Relaxed surfaces of SrGaTaO5 (C2/c)

Miller indices refer to the conventional cell with roughly a = 7.0 Å, b = 9.3 Å, c = 7.6 Å, beta = 114.5°. A slab's termination, or an adsorbate's site, needn't be the most stable one. Unless it was free, the lattice is the bulk crystal's, which may come from another functional.

A (100) slab (8 Ga, 40 O, 8 Sr and 8 Ta atoms), relaxed in r2SCAN:
64
Lattice="7.4822 0 0 0 9.2393 0 0 0 27.4039" pbc="T T F"
O 4.489 4.048 8.003
O 0.748 5.191 8.003
O 7.039 1.894 8.41
O 3.298 7.345 8.41
Sr 2.119 3.253 8.665
Sr 5.86 5.986 8.665
O 1.881 0.537 8.755
O 5.622 8.702 8.755
Ga 5.521 2.896 8.868
Ga 1.78 6.343 8.868
Ta 7.388 0.195 9.207
Ta 3.646 9.044 9.207
O 4.281 1.627 9.529
O 0.54 7.613 9.529
O 6.222 3.948 10.284
O 2.481 5.292 10.284
O 7.215 0.627 10.994
O 3.474 8.613 10.994
O 1.88 2.765 11.416
O 5.621 6.475 11.416
Sr 4.334 1.567 12.139
Ta 2.357 4.598 12.051
Ta 6.098 4.642 12.051
Sr 0.592 7.672 12.139
Ga 0.541 1.834 12.25
O 4.203 4.034 12.157
O 0.462 5.205 12.157
Ga 4.282 7.406 12.25
O 6.575 2.799 12.796
O 2.834 6.44 12.796
O 1.213 0.607 13.409
O 4.954 8.632 13.409
O 2.053 4.012 13.995
O 5.794 5.227 13.995
O 4.173 1.821 14.608
O 0.432 7.419 14.608
O 6.545 0.585 15.246
Ga 2.725 2.786 15.154
Ga 6.466 6.453 15.154
O 2.804 8.654 15.246
Sr 6.414 3.053 15.265
Sr 2.673 6.187 15.265
Ta 0.909 0.022 15.353
Ta 4.65 9.217 15.353
O 1.386 1.855 15.988
O 5.127 7.384 15.988
O 3.533 3.993 16.41
O 7.274 5.246 16.41
O 4.526 0.672 17.12
O 0.785 8.567 17.12
O 6.467 2.993 17.874
O 2.726 6.246 17.874
Ta 3.36 4.425 18.197
Ta 7.101 4.815 18.197
Ga 5.227 1.724 18.535
Ga 1.486 7.516 18.535
O 1.385 4.083 18.649
O 5.126 5.156 18.649
Sr 1.147 1.366 18.738
Sr 4.888 7.873 18.738
O 3.709 2.725 18.994
O 7.45 6.514 18.994
O 6.258 0.572 19.401
O 2.517 8.668 19.401

A (110) slab (4 Ga, 20 O, 4 Sr and 4 Ta atoms), relaxed in r2SCAN with the first 12 atoms held:
32
Lattice="5.7696 0 0 -1.8227 7.2568 0 0 0 24.363" pbc="T T F"
O -0.074 0.938 10.121
O 2.242 5.673 10.825
O -0.553 5.66 11.123
Ga 3.711 6.718 11.21
Sr 4.5 3.059 11.296
O 2.268 1.822 11.449
O 5.13 0.036 12.914
Sr 1.075 6.056 13.067
Ga 1.864 2.397 13.153
O 0.359 3.455 13.24
O 3.333 3.442 13.538
O 1.702 0.92 14.242
O 0.942 1.741 7.756
Sr 4.603 0.677 7.929
O 1.976 5.48 7.99
Ga 3.4 4.507 8.413
O -0.911 5.505 8.369
O 3.379 2.814 8.942
O 2.641 0.219 9.306
Ta 1.565 1.861 9.476
Ta 0.68 5.561 9.549
O 0.733 3.626 9.808
O -0.928 5.489 14.555
Ta -0.875 3.554 14.814
Ta -1.76 7.254 14.887
O 4.756 1.639 15.056
O 2.196 6.301 15.421
Ga 2.176 4.608 15.95
O 0.716 3.61 15.994
Sr 2.795 1.181 16.434
O 3.599 3.635 16.373
O 0.686 0.117 16.607

A (10-2) slab (12 Ga, 60 O, 12 Sr and 12 Ta atoms), relaxed in r2SCAN:
96
Lattice="9.2393 0 0 0 12.7676 0 0 0 25.5812" pbc="T T F"
O 5.541 3.92 7.232
O 3.699 10.304 7.232
O 5.006 1.134 7.865
Sr 6.378 6.147 7.855
O 4.233 7.518 7.865
Sr 2.861 12.53 7.855
O 8.739 6.234 8.056
O 0.5 12.618 8.056
O 2.752 2.353 8.429
O 6.488 8.737 8.429
Ta 4.58 3.055 8.486
Ta 4.66 9.439 8.486
Ga 5.974 0.051 8.859
Ga 3.265 6.435 8.859
O 3.877 4.796 9.222
O 5.362 11.18 9.222
O 0.617 4.144 9.71
O 8.622 10.528 9.71
O 7.444 0.419 9.768
Ta 9.177 5.986 9.777
O 1.795 6.803 9.768
Ta 0.062 12.37 9.777
Ga 1.78 2.745 9.929
Ga 7.459 9.129 9.929
O 5.528 2.731 10.074
O 3.711 9.115 10.074
O 7.317 5.265 10.205
O 1.923 11.648 10.205
O 0.679 1.375 10.499
O 8.56 7.759 10.499
Sr 7.912 2.799 10.661
Sr 1.327 9.183 10.661
O 4.277 0.532 11.238
O 4.962 6.916 11.238
O 2.89 2.991 11.434
O 6.35 9.375 11.434
Ga 6.261 5.663 11.647
Ga 2.979 12.047 11.647
O 0.509 5.661 11.893
O 8.73 12.045 11.893
Ta 4.708 2.339 11.985
Sr 2.971 5.5 11.962
Ta 4.531 8.723 11.985
Sr 6.268 11.883 11.962
O 5.255 4.247 12.371
O 3.984 10.631 12.371
O 6.537 1.638 12.452
O 2.703 8.022 12.452
O 7.322 6.03 13.129
O 1.917 12.413 13.129
O 8.604 3.421 13.211
O 0.635 9.805 13.211
Sr 1.648 2.168 13.619
Ta 9.151 5.329 13.596
Sr 7.591 8.552 13.619
Ta 0.089 11.713 13.596
O 4.111 2.007 13.688
O 5.129 8.391 13.688
Ga 7.598 2.005 13.934
Ga 1.641 8.389 13.934
O 1.73 4.677 14.147
O 7.509 11.061 14.147
O 8.897 0.752 14.344
O 0.342 7.136 14.344
Sr 5.947 4.869 14.92
Sr 3.293 11.253 14.92
O 3.94 6.293 15.083
O 5.299 12.677 15.083
O 6.542 2.403 15.376
O 2.697 8.787 15.376
O 8.331 4.937 15.508
O 0.908 11.32 15.508
Ga 2.84 4.923 15.652
Ga 6.399 11.307 15.652
O 2.825 0.865 15.813
Ta 4.682 1.682 15.804
O 6.415 7.249 15.813
Ta 4.557 8.065 15.804
O 4.002 3.524 15.871
O 5.237 9.908 15.871
O 0.743 2.871 16.36
O 8.497 9.255 16.36
Ga 1.354 1.233 16.722
Ga 7.885 7.617 16.722
Ta 0.04 4.613 17.095
Ta 9.199 10.997 17.095
O 1.868 5.315 17.152
O 7.371 11.699 17.152
O 5.12 1.434 17.526
O 4.119 7.818 17.526
O 0.386 0.15 17.717
Sr 7.481 1.521 17.726
O 8.853 6.534 17.717
Sr 1.758 7.905 17.726
O 8.318 3.748 18.349
O 0.921 10.132 18.349

A (001) slab (8 Ga, 40 O, 8 Sr and 8 Ta atoms), relaxed in r2SCAN:
64
Lattice="6.913 0 0 0 9.2393 0 0 0 29.0715" pbc="T T F"
O 4.802 5.358 7.909
O 6.087 0.175 8.206
Sr 4.354 7.773 8.177
O 1.58 4.992 8.479
Ga 6.608 5.263 8.718
O 3.486 2.835 8.88
Ta 3.359 4.604 9.115
O 6.669 7.022 9.302
O 2.091 8.697 9.718
Ta 0.143 8.985 9.661
O 5.736 4.223 10.002
O 3.794 6.49 10.122
O 0.464 1.581 10.341
Sr 2.84 1.724 10.937
O 2.798 4.245 11.022
Ga 6.346 2.881 11.104
Ga 2.708 7.561 11.106
O 5.934 8.677 11.166
Sr 5.816 6.167 11.62
O 5.068 1.983 12.125
O 1.507 6.589 12.117
O 0.248 4.058 12.311
O 3.49 8.795 12.26
Ta 2.027 4.734 12.711
Ta 5.282 0.167 12.926
O 0.218 0.673 13.431
O 2.419 2.891 13.437
O 3.838 5.366 13.383
O 5.692 7.588 13.688
Ga 1.23 1.877 14.39
O 1.314 5.353 14.5
Sr 1.169 7.826 14.489
O 4.492 0.733 14.571
Sr 4.636 3.206 14.582
Ga 4.575 6.496 14.681
O 0.114 2.968 15.384
O 5.588 5.293 15.64
O 3.387 7.51 15.635
O 1.968 0.746 15.689
Ta 0.524 4.787 16.146
Ta 3.779 0.114 16.36
O 2.316 4.175 16.811
O 5.558 8.677 16.761
O 0.738 6.602 16.946
O 4.299 1.969 16.954
Sr 6.903 1.547 17.451
O 6.785 4.057 17.906
Ga 3.098 2.941 17.965
Ga 6.372 7.501 17.968
O 3.008 8.865 18.05
Sr 2.966 6.344 18.135
O 5.342 6.201 18.73
O 2.012 1.871 18.95
O 0.07 8.842 19.07
O 3.715 4.077 19.353
Ta 5.663 4.366 19.411
O 6.05 2.403 19.77
Ta 2.447 9.224 19.956
O 2.32 7.455 20.192
Ga 6.11 0.644 20.354
O 4.225 0.372 20.593
Sr 1.452 3.153 20.894
O 6.632 4.795 20.866
O 1.004 0.739 21.163

A (10-2) slab (24 Ga, 120 O, 24 Sr and 24 Ta atoms), relaxed in r2SCAN:
192
Lattice="15.76 0 0 4.9268 14.9701 0 0 0 25.5812" pbc="T T F"
O 10.527 3.039 7.223
O 16.777 5.29 7.223
O 5.11 10.524 7.223
O 11.361 12.775 7.223
Sr 11.838 5.024 7.846
Sr 3.313 5.916 7.846
Sr 6.422 12.509 7.846
Sr 13.656 13.401 7.846
O 8.582 0.973 7.855
O 14.207 4.089 7.855
O 3.166 8.458 7.855
O 8.791 11.574 7.855
O 4.77 4.057 8.046
O 10.528 6.989 8.046
O 15.113 11.542 8.046
O 5.111 14.474 8.046
O 13.872 6.63 8.42
O 5.474 7.346 8.42
O 8.456 14.115 8.42
O 15.818 14.831 8.42
Ta 10.387 1.753 8.476
Ta 15.512 5.56 8.476
Ta 4.971 9.238 8.476
Ta 10.096 13.045 8.476
Ga 7.135 1.123 8.848
Ga 13.897 2.668 8.848
Ga 17.479 8.608 8.848
Ga 8.48 10.153 8.848
O 12.212 2.204 9.213
O 16.511 7.152 9.213
O 6.795 9.689 9.213
O 11.094 14.637 9.213
O 3.73 1.926 9.699
O 8.179 6.668 9.699
O 14.074 9.411 9.699
O 18.522 14.153 9.699
O 15.058 1.696 9.758
O 6.575 2.53 9.758
Ta 4.825 3.556 9.767
Ta 10.069 7.198 9.767
O 9.642 9.181 9.758
O 16.918 10.015 9.758
Ta 15.168 11.041 9.767
Ta 20.412 14.683 9.767
Ga 3.278 0.164 9.919
Ga 6.363 6.789 9.919
Ga 13.621 7.649 9.919
Ga 16.707 14.274 9.919
O 9.571 2.333 10.064
O 15.807 4.603 10.064
O 4.154 9.818 10.064
O 10.391 12.088 10.064
O 3.149 4.64 10.195
O 10.575 5.268 10.195
O 13.493 12.125 10.195
O 5.158 12.753 10.195
O 1.523 0.252 10.49
O 5.899 5.095 10.49
O 11.867 7.737 10.49
O 16.242 12.58 10.49
Sr 1.501 2.713 10.652
Sr 8.229 4.305 10.652
Sr 11.845 10.198 10.652
Sr 18.573 11.79 10.652
O 8.523 0.03 11.228
O 13.293 4.328 11.228
O 3.107 7.515 11.228
O 7.876 11.813 11.228
O 11.329 0.348 11.424
O 14.472 6.894 11.424
O 5.913 7.833 11.424
O 9.055 14.379 11.424
Ga 11.517 4.646 11.637
Ga 2.854 5.729 11.637
Ga 6.1 12.131 11.637
Ga 13.197 13.214 11.637
O 4.895 2.902 11.883
O 9.47 7.469 11.883
O 15.238 10.387 11.883
O 19.813 14.954 11.883
Sr 6.21 0.813 11.953
Ta 9.735 1.439 11.975
Sr 13.313 1.886 11.953
Ta 15.01 5.039 11.975
Sr 16.553 8.298 11.953
Ta 4.318 8.924 11.975
Sr 7.897 9.371 11.953
Ta 9.593 12.524 11.975
O 8.095 2.509 12.442
O 10.958 3.001 12.361
O 15.513 3.146 12.442
O 16.876 5.712 12.361
O 18.438 9.994 12.442
O 5.542 10.486 12.361
O 10.097 10.631 12.442
O 11.46 13.197 12.361
O 3.772 5.083 13.12
O 11.191 5.721 13.12
O 14.116 12.568 13.12
O 5.774 13.206 13.12
O 2.409 2.517 13.201
O 8.328 5.228 13.201
O 12.753 10.002 13.201
O 18.671 12.713 13.201
Ta 4.276 3.191 13.587
Sr 5.972 6.344 13.609
Ta 9.551 6.791 13.587
Sr 13.076 7.416 13.609
Ta 14.619 10.676 13.587
Sr 16.316 13.829 13.609
Ta 19.894 14.276 13.587
Sr 7.659 14.901 13.609
O 9.816 0.761 13.679
O 14.391 5.328 13.679
O 4.399 8.246 13.679
O 8.975 12.813 13.679
Ga 16.432 2.501 13.924
Ga 7.769 3.583 13.924
Ga 11.016 9.986 13.924
Ga 18.112 11.068 13.924
O 13.373 0.397 14.138
O 4.814 1.335 14.138
O 7.956 7.882 14.138
O 15.157 8.82 14.138
O 0.419 0.714 14.333
O 5.993 3.901 14.333
O 10.762 8.199 14.333
O 16.336 11.386 14.333
Sr 11.056 3.925 14.91
Sr 2.024 5.517 14.91
Sr 5.64 11.41 14.91
Sr 12.368 13.002 14.91
O 7.419 0.492 15.072
O 13.387 3.135 15.072
O 17.762 7.977 15.072
O 7.97 10.62 15.072
O 8.711 2.962 15.367
O 16.136 3.59 15.367
O 19.054 10.447 15.367
O 10.72 11.075 15.367
O 3.478 3.626 15.498
O 9.715 5.897 15.498
O 13.822 11.111 15.498
O 20.059 13.382 15.498
Ga 5.664 0.581 15.642
Ga 12.922 1.44 15.642
Ga 16.008 8.066 15.642
Ga 7.506 8.925 15.642
Ta 9.217 1.032 15.794
Ta 14.461 4.674 15.794
O 12.711 5.699 15.803
O 4.227 6.534 15.803
Ta 3.8 8.517 15.794
Ta 9.044 12.159 15.794
O 7.295 13.184 15.803
O 14.571 14.019 15.803
O 11.107 1.562 15.863
O 15.556 6.304 15.863
O 5.691 9.047 15.863
O 10.139 13.789 15.863
O 2.775 1.077 16.349
O 7.074 6.026 16.349
O 13.118 8.562 16.349
O 17.418 13.511 16.349
Ga 5.389 5.561 16.714
Ga 12.151 7.107 16.714
Ga 15.732 13.046 16.714
Ga 6.734 14.592 16.714
O 13.812 0.884 17.141
O 5.413 1.6 17.141
Ta 3.773 2.669 17.086
Ta 8.898 6.476 17.086
O 8.395 8.369 17.141
O 15.757 9.085 17.141
Ta 14.117 10.154 17.086
Ta 19.242 13.961 17.086
O 8.758 1.241 17.516
O 14.516 4.173 17.516
O 3.341 8.726 17.516
O 9.1 11.658 17.516
Sr 15.973 2.313 17.716
Sr 7.447 3.206 17.716
O 5.078 4.14 17.707
O 10.703 7.256 17.707
Sr 10.556 9.798 17.716
Sr 17.791 10.691 17.716
O 15.422 11.625 17.707
O 5.287 14.741 17.707
O 2.508 2.939 18.339
O 8.759 5.19 18.339
O 12.852 10.424 18.339
O 19.103 12.675 18.339
